Relaxed surfaces of Ti2NbTaC4 (I-4m2)

Miller indices refer to the conventional cell with roughly a = 4.4 Å, c = 8.8 Å. A slab's termination, or an adsorbate's site, needn't be the most stable one. Unless it was free, the lattice is the bulk crystal's, which may come from another functional.

A (001) slab (12 C, 3 Nb, 3 Ta and 6 Ti atoms), relaxed in PBEsol with the first 8 atoms held:
24
Lattice="4.3719 0 0 0 4.3719 0 0 0 25.897" pbc="T T F"
Ti 0 0 11.847
C 2.186 0 11.829
Nb 2.186 2.186 11.847
C 0 2.186 11.865
C 0 0 14.005
Ta 2.186 0 14.036
Ti 0 2.186 14.036
C 2.186 2.186 14.068
C 0 2.186 7.442
C 2.186 0 7.453
Nb 0 0 7.581
Ti 2.186 2.186 7.584
C 2.186 2.186 9.625
C 0 0 9.662
Ti 2.186 0 9.707
Ta 0 2.186 9.688
Nb 0 0 16.199
C 2.186 0 16.247
C 0 2.186 16.235
Ti 2.186 2.186 16.172
Ti 2.186 0 18.3
Ta 0 2.186 18.3
C 2.186 2.186 18.429
C 0 0 18.466

A (100) slab (20 C, 5 Nb, 5 Ta and 10 Ti atoms), relaxed in PBEsol:
40
Lattice="4.3719 0 0 0 8.7579 0 0 0 23.6438" pbc="T T F"
C 2.186 2.215 7.432
C 0 4.39 7.428
C 2.186 6.546 7.445
C 0 8.745 7.429
Ta 0 2.197 7.583
Ti 2.186 4.383 7.567
Ti 0 6.561 7.566
Nb 2.186 8.752 7.574
C 2.186 0.017 9.603
C 0 2.16 9.612
C 2.186 4.358 9.622
C 0 6.602 9.622
Ti 2.186 2.221 9.695
Nb 0 4.404 9.693
Ta 2.186 6.543 9.685
Ti 0 8.728 9.69
Nb 2.186 0.006 11.822
Ta 0 2.177 11.822
C 2.186 2.224 11.822
C 0 4.396 11.822
Ti 2.186 4.374 11.822
C 2.186 6.536 11.822
Ti 0 6.58 11.822
C 0 8.738 11.822
Ti 2.186 2.221 13.948
C 2.186 0.017 14.041
C 0 2.16 14.032
Nb 0 4.404 13.951
C 2.186 4.358 14.022
Ta 2.186 6.543 13.959
C 0 6.602 14.022
Ti 0 8.728 13.954
Ta 0 2.197 16.06
Ti 2.186 4.383 16.077
Ti 0 6.561 16.078
Nb 2.186 8.752 16.07
C 2.186 2.215 16.212
C 0 4.39 16.216
C 2.186 6.546 16.199
C 0 8.745 16.215
